Relaxed structures from a DFT study of SiBr2N(CH3)2 adsorbed on Si-terminated TaSi2(10-12)

They can include metastable forms and reference structures, such as a clean host or a free molecule. Learned potentials proposed many of the starting structures, and made any amorphous part.

A slab (Br2C2H6NSi61Ta27), relaxed in rev-vdW-DF2 with the first 45 atoms held:
99
Lattice="14.3049 0 0 -4.6427 10.6756 0 0 0 25" pbc="T T F"
Si 10.787 1.638 6
Si 6.519 2.264 6.038
Si -0.298 5.197 6
Si 9.74 5.822 6.038
Si 2.923 8.755 6
Si -1.344 9.381 6.038
Si 13.721 0.529 6.488
Si 2.636 4.087 6.488
Si 5.857 7.646 6.488
Ta 8.317 0.564 6.88
Si 4.068 1.101 6.86
Ta 11.538 4.123 6.88
Si 7.289 4.66 6.86
Ta 0.454 7.681 6.88
Si 10.509 8.218 6.86
Ta 0.257 3.004 7.31
Ta 3.478 6.563 7.31
Ta 6.698 10.121 7.31
Ta 1.67 0.107 7.74
Ta 4.891 3.665 7.74
Ta 8.112 7.224 7.74
Si 9.069 3.049 7.759
Si -2.015 6.607 7.759
Si 1.205 10.166 7.759
Si 12.182 1.921 8.132
Si 1.098 5.48 8.132
Si 4.319 9.038 8.132
Si 6.761 2.045 8.581
Si 2.493 2.671 8.62
Si 9.981 5.604 8.581
Si 5.714 6.229 8.62
Si -1.103 9.162 8.581
Si 8.935 9.788 8.62
Si 9.695 0.936 9.069
Si -1.389 4.494 9.069
Si 1.831 8.053 9.069
Si 0.042 1.508 9.442
Si 3.263 5.067 9.442
Si 6.483 8.625 9.442
Ta 4.291 0.971 9.461
Ta 7.512 4.53 9.461
Ta 10.733 8.088 9.461
Ta 10.536 3.411 9.891
Ta -0.548 6.97 9.891
Ta 2.672 10.528 9.891
Ta 11.954 0.507 10.297
Si 5.081 3.454 10.342
Ta 0.855 4.079 10.29
Si 8.266 6.998 10.314
Ta 4.092 7.63 10.31
Si -2.826 10.548 10.311
Si 8.177 2.331 10.723
Si 11.402 5.883 10.681
Si 0.313 9.444 10.7
Si 2.667 2.432 11.158
Si 12.78 3.074 11.156
Si 1.688 6.642 11.174
Si 4.924 10.199 11.164
Si 5.926 5.994 11.276
Si 9.149 9.574 11.266
Si 5.644 1.38 11.738
Si 8.865 4.932 11.7
Si -2.219 8.476 11.726
Ta 0.283 1.407 12.022
Ta 3.481 4.957 12.018
Ta 6.733 8.518 12.022
Si 10.412 1.915 12.212
Si -0.677 5.483 12.206
Si 2.542 9.014 12.194
Ta 3.313 0.237 12.389
Ta 9.769 7.346 12.395
Ta 6.561 3.79 12.51
Ta 11.149 4.492 12.808
Ta 0.05 8.018 12.843
Si 12.213 0.288 12.936
Ta 7.918 0.896 12.872
Si 1.123 3.814 12.924
Si 4.345 7.327 12.962
Si 3.951 2.682 13.176
Si 7.4 6.252 13.252
Si -3.711 9.78 13.255
Si 4.867 9.674 13.54
Si 12.835 2.716 13.557
Si 1.646 6.173 13.581
Si -2.212 6.858 13.619
Si 0.969 10.369 13.557
Si 8.967 3.304 13.686
Si 7.546 1.693 15.267
Br 5.799 3.303 15.38
H 10.269 1.274 15.504
N 8.924 2.924 15.65
H 11.022 2.833 15.96
C 10.14 2.191 16.098
H 7.959 4.766 16.11
C 8.753 4.123 16.505
H 9.696 4.689 16.506
Br 7.27 0.577 17.233
H 10.031 1.922 17.159
H 8.505 3.815 17.533

A slab (Br2C2H6NSi61Ta27), relaxed in rev-vdW-DF2 with the first 45 atoms held:
99
Lattice="14.3049 0 0 -4.6427 10.6756 0 0 0 25" pbc="T T F"
Si 10.787 1.638 6
Si 6.519 2.264 6.038
Si -0.298 5.197 6
Si 9.74 5.822 6.038
Si 2.923 8.755 6
Si -1.344 9.381 6.038
Si 13.721 0.529 6.488
Si 2.636 4.087 6.488
Si 5.857 7.646 6.488
Ta 8.317 0.564 6.88
Si 4.068 1.101 6.86
Ta 11.538 4.123 6.88
Si 7.289 4.66 6.86
Ta 0.454 7.681 6.88
Si 10.509 8.218 6.86
Ta 0.257 3.004 7.31
Ta 3.478 6.563 7.31
Ta 6.698 10.121 7.31
Ta 1.67 0.107 7.74
Ta 4.891 3.665 7.74
Ta 8.112 7.224 7.74
Si 9.069 3.049 7.759
Si -2.015 6.607 7.759
Si 1.205 10.166 7.759
Si 12.182 1.921 8.132
Si 1.098 5.48 8.132
Si 4.319 9.038 8.132
Si 6.761 2.045 8.581
Si 2.493 2.671 8.62
Si 9.981 5.604 8.581
Si 5.714 6.229 8.62
Si -1.103 9.162 8.581
Si 8.935 9.788 8.62
Si 9.695 0.936 9.069
Si -1.389 4.494 9.069
Si 1.831 8.053 9.069
Si 0.042 1.508 9.442
Si 3.263 5.067 9.442
Si 6.483 8.625 9.442
Ta 4.291 0.971 9.461
Ta 7.512 4.53 9.461
Ta 10.733 8.088 9.461
Ta 10.536 3.411 9.891
Ta -0.548 6.97 9.891
Ta 2.672 10.528 9.891
Ta 11.95 0.528 10.306
Si 5.043 3.441 10.315
Ta 0.865 4.072 10.303
Si 8.263 7.001 10.309
Ta 4.084 7.631 10.3
Si -2.815 10.568 10.313
Si 8.177 2.326 10.698
Si 11.403 5.89 10.698
Si 0.315 9.443 10.696
Si 12.796 3.115 11.146
Si 1.693 6.641 11.17
Si 9.147 9.576 11.244
Si 4.914 10.197 11.172
Si 2.703 2.462 11.265
Si 5.92 6.014 11.254
Si 5.651 1.362 11.718
Si 8.882 4.927 11.717
Si -2.208 8.494 11.686
Ta 0.28 1.41 12.025
Ta 3.505 4.967 12.03
Ta 6.724 8.513 12.024
Si 10.401 1.905 12.213
Si -0.681 5.494 12.217
Si 2.54 9.044 12.208
Ta 3.327 0.236 12.386
Ta 6.551 3.791 12.386
Ta 9.766 7.36 12.373
Ta 7.919 0.911 12.844
Ta 0.046 8.042 12.84
Si 12.224 0.196 12.906
Si 1.113 3.834 12.939
Ta 11.168 4.482 12.888
Si 4.348 7.365 12.942
Si 4.151 2.666 13.246
Si 7.37 6.218 13.238
Si -3.7 9.78 13.235
Si 12.706 2.481 13.575
Si 8.856 3.311 13.591
Si 1.697 6.23 13.572
Si -2.237 6.916 13.606
Si 4.865 9.724 13.571
Si 1.002 10.433 13.621
Si 11.909 4.283 15.379
H 10.649 1.661 15.508
N 12.629 2.473 15.514
H 11.961 0.478 15.805
H 0.396 2.87 15.811
H -0.094 1.16 16.002
C 11.613 1.503 16.011
C -0.383 2.205 16.197
Br -0.665 5.456 16.319
H 11.477 1.643 17.093
Br 10.387 4.415 17.074
H -0.495 2.365 17.279

A slab (Br2C2H6NSi61Ta27), relaxed in rev-vdW-DF2 with the first 45 atoms held:
99
Lattice="14.3049 0 0 -4.6427 10.6756 0 0 0 25" pbc="T T F"
Si 10.787 1.638 6
Si 6.519 2.264 6.038
Si -0.298 5.197 6
Si 9.74 5.822 6.038
Si 2.923 8.755 6
Si -1.344 9.381 6.038
Si 13.721 0.529 6.488
Si 2.636 4.087 6.488
Si 5.857 7.646 6.488
Ta 8.317 0.564 6.88
Si 4.068 1.101 6.86
Ta 11.538 4.123 6.88
Si 7.289 4.66 6.86
Ta 0.454 7.681 6.88
Si 10.509 8.218 6.86
Ta 0.257 3.004 7.31
Ta 3.478 6.563 7.31
Ta 6.698 10.121 7.31
Ta 1.67 0.107 7.74
Ta 4.891 3.665 7.74
Ta 8.112 7.224 7.74
Si 9.069 3.049 7.759
Si -2.015 6.607 7.759
Si 1.205 10.166 7.759
Si 12.182 1.921 8.132
Si 1.098 5.48 8.132
Si 4.319 9.038 8.132
Si 6.761 2.045 8.581
Si 2.493 2.671 8.62
Si 9.981 5.604 8.581
Si 5.714 6.229 8.62
Si -1.103 9.162 8.581
Si 8.935 9.788 8.62
Si 9.695 0.936 9.069
Si -1.389 4.494 9.069
Si 1.831 8.053 9.069
Si 0.042 1.508 9.442
Si 3.263 5.067 9.442
Si 6.483 8.625 9.442
Ta 4.291 0.971 9.461
Ta 7.512 4.53 9.461
Ta 10.733 8.088 9.461
Ta 10.536 3.411 9.891
Ta -0.548 6.97 9.891
Ta 2.672 10.528 9.891
Ta 11.946 0.514 10.295
Si 5.048 3.437 10.312
Ta 0.865 4.071 10.302
Si 8.256 6.998 10.308
Ta 4.087 7.621 10.293
Si -2.821 10.568 10.319
Si 8.181 2.324 10.683
Si 11.397 5.888 10.706
Si 0.317 9.436 10.729
Si 2.692 2.434 11.214
Si 12.775 3.066 11.171
Si 1.692 6.636 11.17
Si 9.145 9.583 11.222
Si 4.922 10.194 11.169
Si 5.929 6.013 11.254
Si 5.648 1.362 11.726
Si 8.857 4.922 11.728
Si -2.217 8.511 11.708
Ta 0.28 1.406 12.018
Ta 3.502 4.965 12.019
Ta 6.73 8.518 12.024
Si 10.409 1.902 12.206
Si -0.631 5.428 12.209
Si 2.575 9.009 12.177
Ta 6.541 3.784 12.393
Ta 9.729 7.374 12.392
Ta 3.321 0.231 12.467
Ta 7.936 0.913 12.805
Ta 11.122 4.408 12.827
Si 12.217 0.234 12.94
Si 4.367 7.377 12.934
Ta 0.055 8.022 12.881
Si 1.146 3.78 12.961
Si 4.11 2.71 13.178
Si 7.346 6.22 13.261
Si -3.795 9.811 13.266
Si -2.292 6.727 13.41
Si 12.733 2.584 13.579
Si 8.868 3.281 13.612
Si 1.707 6.181 13.562
Si 4.892 9.748 13.581
Si 1.093 10.411 13.646
Si -1.191 10.487 14.977
Br -1.144 8.023 15.502
N 5.255 0.048 15.554
H 4.906 2.159 15.556
H 6.569 1.66 15.971
H 1.39 8.774 15.955
C 5.503 1.411 16.094
C 1.348 9.766 16.422
H 2.378 10.135 16.542
Br 2.251 0.537 16.776
H 5.223 1.435 17.157
H 0.863 9.699 17.407

A slab (Br2C2H6NSi61Ta27), relaxed in rev-vdW-DF2 with the first 45 atoms held:
99
Lattice="14.3049 0 0 -4.6427 10.6756 0 0 0 25" pbc="T T F"
Si 10.787 1.638 6
Si 6.519 2.264 6.038
Si -0.298 5.197 6
Si 9.74 5.822 6.038
Si 2.923 8.755 6
Si -1.344 9.381 6.038
Si 13.721 0.529 6.488
Si 2.636 4.087 6.488
Si 5.857 7.646 6.488
Ta 8.317 0.564 6.88
Si 4.068 1.101 6.86
Ta 11.538 4.123 6.88
Si 7.289 4.66 6.86
Ta 0.454 7.681 6.88
Si 10.509 8.218 6.86
Ta 0.257 3.004 7.31
Ta 3.478 6.563 7.31
Ta 6.698 10.121 7.31
Ta 1.67 0.107 7.74
Ta 4.891 3.665 7.74
Ta 8.112 7.224 7.74
Si 9.069 3.049 7.759
Si -2.015 6.607 7.759
Si 1.205 10.166 7.759
Si 12.182 1.921 8.132
Si 1.098 5.48 8.132
Si 4.319 9.038 8.132
Si 6.761 2.045 8.581
Si 2.493 2.671 8.62
Si 9.981 5.604 8.581
Si 5.714 6.229 8.62
Si -1.103 9.162 8.581
Si 8.935 9.788 8.62
Si 9.695 0.936 9.069
Si -1.389 4.494 9.069
Si 1.831 8.053 9.069
Si 0.042 1.508 9.442
Si 3.263 5.067 9.442
Si 6.483 8.625 9.442
Ta 4.291 0.971 9.461
Ta 7.512 4.53 9.461
Ta 10.733 8.088 9.461
Ta 10.536 3.411 9.891
Ta -0.548 6.97 9.891
Ta 2.672 10.528 9.891
Ta 11.94 0.518 10.295
Si 5.046 3.438 10.31
Ta 0.87 4.064 10.304
Si 8.261 6.994 10.312
Ta 4.086 7.628 10.298
Si -2.793 10.56 10.33
Si 8.17 2.326 10.693
Si 11.406 5.887 10.704
Si 0.306 9.46 10.704
Si 1.7 6.619 11.141
Si 12.775 3.076 11.175
Si 9.118 9.553 11.178
Si 4.916 10.195 11.165
Si 2.702 2.442 11.266
Si 5.923 6.017 11.264
Si 5.639 1.361 11.719
Si 8.861 4.915 11.71
Si -2.216 8.496 11.761
Ta 0.268 1.399 12.014
Ta 3.513 4.954 12.022
Ta 6.724 8.52 12.023
Si 10.392 1.909 12.201
Si -0.699 5.478 12.225
Si 2.554 9.029 12.188
Ta 6.539 3.787 12.388
Ta 9.755 7.348 12.393
Ta 3.31 0.234 12.471
Ta 7.913 0.908 12.832
Ta 11.116 4.437 12.809
Ta 0.09 8.024 12.839
Si 12.221 0.23 12.933
Si 4.349 7.384 12.934
Si 1.09 3.802 12.957
Si 4.155 2.69 13.242
Si 7.385 6.218 13.248
Si -3.898 9.797 13.2
Si 1.711 6.171 13.523
Si 12.697 2.579 13.576
Si 8.862 3.313 13.618
Si 4.91 9.77 13.567
Si 1.07 10.416 13.602
Si -2.292 6.782 13.651
Si -0.653 8.36 15.246
Br -1.873 10.378 15.486
H -0.455 5.565 15.575
N -1.987 7.056 15.602
H -2.084 4.976 16.022
H 10.581 8.229 15.954
C -1.371 5.806 16.137
H 10.43 6.499 16.375
C -3.203 7.371 16.392
H -1.116 5.948 17.197
Br 0.559 8.399 17.172
H -2.917 7.597 17.431

A slab (Br2C2H6NSi61Ta27), relaxed in rev-vdW-DF2 with the first 45 atoms held:
99
Lattice="14.3049 0 0 -4.6427 10.6756 0 0 0 25" pbc="T T F"
Si 10.787 1.638 6
Si 6.519 2.264 6.038
Si -0.298 5.197 6
Si 9.74 5.822 6.038
Si 2.923 8.755 6
Si -1.344 9.381 6.038
Si 13.721 0.529 6.488
Si 2.636 4.087 6.488
Si 5.857 7.646 6.488
Ta 8.317 0.564 6.88
Si 4.068 1.101 6.86
Ta 11.538 4.123 6.88
Si 7.289 4.66 6.86
Ta 0.454 7.681 6.88
Si 10.509 8.218 6.86
Ta 0.257 3.004 7.31
Ta 3.478 6.563 7.31
Ta 6.698 10.121 7.31
Ta 1.67 0.107 7.74
Ta 4.891 3.665 7.74
Ta 8.112 7.224 7.74
Si 9.069 3.049 7.759
Si -2.015 6.607 7.759
Si 1.205 10.166 7.759
Si 12.182 1.921 8.132
Si 1.098 5.48 8.132
Si 4.319 9.038 8.132
Si 6.761 2.045 8.581
Si 2.493 2.671 8.62
Si 9.981 5.604 8.581
Si 5.714 6.229 8.62
Si -1.103 9.162 8.581
Si 8.935 9.788 8.62
Si 9.695 0.936 9.069
Si -1.389 4.494 9.069
Si 1.831 8.053 9.069
Si 0.042 1.508 9.442
Si 3.263 5.067 9.442
Si 6.483 8.625 9.442
Ta 4.291 0.971 9.461
Ta 7.512 4.53 9.461
Ta 10.733 8.088 9.461
Ta 10.536 3.411 9.891
Ta -0.548 6.97 9.891
Ta 2.672 10.528 9.891
Ta 11.945 0.519 10.299
Si 5.046 3.436 10.318
Ta 0.865 4.076 10.299
Si 8.267 7.001 10.316
Ta 4.089 7.625 10.293
Si -2.818 10.556 10.327
Si 8.188 2.32 10.69
Si 11.4 5.886 10.698
Si 0.318 9.438 10.696
Si 2.669 2.432 11.249
Si 12.77 3.088 11.172
Si 1.691 6.638 11.173
Si 9.128 9.565 11.232
Si 4.917 10.202 11.176
Si 5.926 6.013 11.263
Si 5.667 1.338 11.706
Si 8.872 4.92 11.718
Si -2.218 8.474 11.718
Ta 0.26 1.411 12.02
Ta 3.497 4.974 12.015
Ta 6.724 8.524 12.025
Si 10.414 1.922 12.219
Si -0.681 5.473 12.204
Si 2.564 9.018 12.215
Ta 6.557 3.782 12.393
Ta 9.77 7.35 12.4
Ta 3.341 0.207 12.45
Ta 7.93 0.921 12.83
Ta 11.137 4.479 12.845
Ta 0.048 8.027 12.826
Si 12.204 0.267 12.941
Si 4.348 7.386 12.933
Si 1.111 3.81 12.951
Si 4.187 2.725 13.152
Si 7.378 6.23 13.25
Si -3.759 9.807 13.228
Si 12.762 2.648 13.579
Si 8.883 3.302 13.618
Si 1.647 6.171 13.582
Si -2.198 6.855 13.617
Si 4.908 9.769 13.586
Si 1.029 10.418 13.676
Si 3.314 0.293 15.05
N 5.152 0.074 15.571
H 5.637 2.15 15.608
H 0.374 8.645 15.907
Br 2.67 2.255 16.114
H 6.914 1.055 16.204
C 5.828 1.241 16.191
H 1.941 9.397 16.344
C 0.847 9.531 16.355
Br -2.431 9.504 16.453
H 5.46 1.385 17.218
H 0.493 9.639 17.39
